Relaxed crystal structures

Hf4C3O (Pm), no spin, relaxed in r2SCAN:
{"group": "Pm", "cell": {"a": 10.854, "b": 3.263, "c": 9.25, "beta": 115.37}, "sites": [["Hf", "1a", 0.0076, 0, 0.256], ["Hf", "1a", 0.9927, 0, 0.7436], ["Hf", "1b", 0.4968, 0.5, 0.2533], ["Hf", "1b", 0.4884, 0.5, 0.7417], ["Hf", "1a", 0.333, 0, 0.4158], ["Hf", "1a", 0.664, 0, 0.575], ["Hf", "1b", 0.8336, 0.5, 0.4234], ["Hf", "1b", 0.1645, 0.5, 0.5763], ["Hf", "1a", 0.3409, 0, 0.9233], ["Hf", "1a", 0.6554, 0, 0.0901], ["Hf", "1b", 0.8424, 0.5, 0.9113], ["Hf", "1b", 0.1666, 0.5, 0.0899], ["C", "1a", -0.005, 0, -0.0021], ["C", "1b", 0.5009, 0.5, -0.0016], ["C", "1a", -0.0015, 0, 0.4987], ["C", "1b", 0.5012, 0.5, 0.5054], ["C", "1a", 0.3341, 0, 0.6718], ["C", "1a", 0.6662, 0, 0.3317], ["C", "1b", 0.8344, 0.5, 0.6691], ["C", "1b", 0.1619, 0.5, 0.3312], ["C", "1a", 0.3299, 0, 0.162], ["O", "1a", 0.6707, 0, 0.8457], ["O", "1b", 0.8275, 0.5, 0.1555], ["O", "1b", 0.1646, 0.5, 0.8323]]}

Hf18SiC12O5 (Cm), no spin, relaxed in r2SCAN:
{"group": "Cm", "cell": {"a": 10.988, "b": 9.864, "c": 9.336, "beta": 115.47}, "sites": [["Hf", "2a", 0.0076, 0, 0.256], ["Hf", "4b", 0.0133, 0.3305, 0.2606], ["Hf", "2a", 0.9932, 0, 0.7423], ["Hf", "4b", 0.9928, 0.3325, 0.7408], ["Hf", "2a", 0.3365, 0, 0.428], ["Hf", "4b", 0.3362, 0.3339, 0.4229], ["Hf", "2a", 0.6663, 0, 0.5745], ["Hf", "4b", 0.665, 0.3328, 0.5751], ["Hf", "2a", 0.3424, 0, 0.9033], ["Hf", "4b", 0.3431, 0.3323, 0.911], ["Hf", "2a", 0.6539, 0, 0.0865], ["Hf", "4b", 0.6507, 0.3278, 0.0845], ["C", "2a", -0.0055, 0, -0.0036], ["C", "4b", -0.0017, 0.3345, -0.0067], ["C", "2a", 0.0004, 0, 0.5004], ["C", "4b", 0.0033, 0.3321, 0.5035], ["C", "2a", 0.3356, 0, 0.6669], ["C", "4b", 0.3365, 0.3344, 0.669], ["C", "2a", 0.6706, 0, 0.3329], ["C", "4b", 0.6647, 0.334, 0.3314], ["Si", "2a", 0.3299, 0, 0.1585], ["O", "4b", 0.3278, 0.347, 0.1544], ["O", "2a", 0.6708, 0, 0.8426], ["O", "4b", 0.6636, 0.3218, 0.829]]}

Hf18BC12O5 (Cm), no spin, relaxed in r2SCAN:
{"group": "Cm", "cell": {"a": 10.875, "b": 9.799, "c": 9.261, "beta": 115.38}, "sites": [["Hf", "2a", 0.0076, 0, 0.256], ["Hf", "4b", 0.0023, 0.3363, 0.2536], ["Hf", "2a", 0.9924, 0, 0.743], ["Hf", "4b", 0.9905, 0.3342, 0.7427], ["Hf", "2a", 0.3346, 0, 0.4185], ["Hf", "4b", 0.3329, 0.3333, 0.4217], ["Hf", "2a", 0.6639, 0, 0.5747], ["Hf", "4b", 0.6636, 0.3331, 0.5749], ["Hf", "2a", 0.3377, 0, 0.9195], ["Hf", "4b", 0.3432, 0.3322, 0.9132], ["Hf", "2a", 0.6525, 0, 0.0864], ["Hf", "4b", 0.6607, 0.3356, 0.0884], ["C", "2a", -0.0038, 0, -0.0026], ["C", "4b", -0.0009, 0.3326, -0.0036], ["C", "2a", -0.0011, 0, 0.4999], ["C", "4b", 0.0003, 0.3325, 0.5027], ["C", "2a", 0.3336, 0, 0.6699], ["C", "4b", 0.3344, 0.3337, 0.6695], ["C", "2a", 0.6671, 0, 0.3318], ["C", "4b", 0.6623, 0.3332, 0.3307], ["B", "2a", 0.33, 0, 0.1617], ["O", "4b", 0.3275, 0.342, 0.1558], ["O", "2a", 0.6688, 0, 0.843], ["O", "4b", 0.6656, 0.3268, 0.8334]]}
